Relaxed structures from a DFT study of the aqueous cleavage of the Si-O bond of Si(CH3)-O at a corner of the cage Si4O6, whose other corners bear H (a cluster model of a low-k organosilicate) by HF with H3O⁺; 3 further explicit waters, its parts already together

They can include metastable forms and fragments. Learned potentials proposed many of the starting structures.

The reactants' complex (1 C, 1 F, 16 H, 10 O and 4 Si atoms, charge +1, singlet), relaxed in B3LYP-D4 in a continuum of water:
32
pbc="F F F"
C 0.571 -2.513 -1.727
Si -0.327 -1.899 -0.277
O -0.982 -3.056 0.715
Si -1.816 -2.609 2.071
O -2.984 -1.565 1.519
Si -2.514 -0.261 0.62
O -1.391 0.536 1.562
Si -0.095 -0.338 2.137
O -0.76 -1.638 2.909
O 0.612 -0.966 0.764
O -1.608 -0.88 -0.627
F 1.741 0.799 -2.693
O -0.496 1.392 -2.21
O 2.217 2.64 0.767
O -0.409 2.839 0.071
O 2.666 0.462 -0.342
H -0.104 -3.101 -2.369
H 0.968 -1.667 -2.309
H 1.41 -3.154 -1.412
H -2.338 -3.721 2.849
H -3.608 0.592 0.184
H 0.821 0.445 2.951
H 2.01 -0.149 0.086
H -0.984 0.593 -1.932
H -0.483 1.982 -1.406
H 0.707 1.064 -2.483
H 2.744 3.373 0.41
H 1.274 2.835 0.528
H -0.852 3.702 0.09
H -0.875 2.284 0.726
H 2.522 1.412 0.127
H 2.362 0.567 -1.3

The products' complex (1 C, 1 F, 16 H, 10 O and 4 Si atoms, charge +1, singlet), relaxed in B3LYP-D4 in a continuum of water:
32
pbc="F F F"
C 0.832 2.085 -3.132
Si 0.202 0.75 -2.067
O -0.122 1.235 -0.518
Si -1.538 1.176 0.339
O -2.716 1.063 -0.812
Si -2.612 -0.202 -1.88
O -2.537 -1.539 -0.933
Si -2.13 -1.747 0.657
O -1.597 -0.248 1.163
O -0.972 -2.853 0.86
O -1.154 0.012 -2.618
F 1.325 -0.411 -1.928
O 2.135 -0.521 2.161
O 1.586 -2.216 0.247
O -0.019 -0.48 3.538
O 2.204 1.806 1.094
H 1.061 1.699 -4.137
H 0.075 2.879 -3.222
H 1.748 2.517 -2.7
H -1.673 2.324 1.225
H -3.706 -0.249 -2.84
H -3.305 -2.158 1.424
H 1.609 -1.736 -0.602
H 2.216 0.406 1.721
H 1.964 -1.193 1.424
H 1.292 -0.498 2.754
H -0.031 -2.665 0.606
H 2.201 -2.962 0.15
H -0.696 -0.314 2.851
H -0.083 0.265 4.156
H 1.453 1.784 0.468
H 2.988 1.991 0.552

An intermediate (1 C, 1 F, 16 H, 10 O and 4 Si atoms, charge +1, singlet), relaxed in B3LYP-D4 in a continuum of water:
32
pbc="F F F"
C -3.148 -0.831 0.707
Si -1.709 -0.037 -0.163
O -1.35 -0.106 -1.821
Si -0.542 1.072 -2.611
O 0.79 1.402 -1.644
Si 0.53 1.909 -0.077
O -0.482 3.201 -0.206
Si -1.928 2.891 -0.99
O -1.456 2.448 -2.531
O -2.518 1.554 -0.3
O -0.331 0.685 0.632
F -0.83 -1.606 0.029
O 1.606 -2.15 -0.261
O 2.801 -0.55 -1.815
O 2.531 -1.753 2.2
O 0.466 -0.353 2.82
H -2.855 -1.055 1.747
H -3.397 -1.795 0.237
H -4.039 -0.191 0.725
H -0.151 0.719 -3.97
H 1.771 2.197 0.631
H -2.802 4.059 -1
H 1.293 -0.93 2.624
H 2.087 -1.505 -0.921
H 2.016 -2.03 0.647
H 0.627 -1.893 -0.183
H 2.204 0.226 -1.879
H 2.89 -0.888 -2.721
H 3.361 -1.249 2.263
H 2.669 -2.561 2.724
H -0.233 -0.933 3.176
H 0.132 0.051 1.931
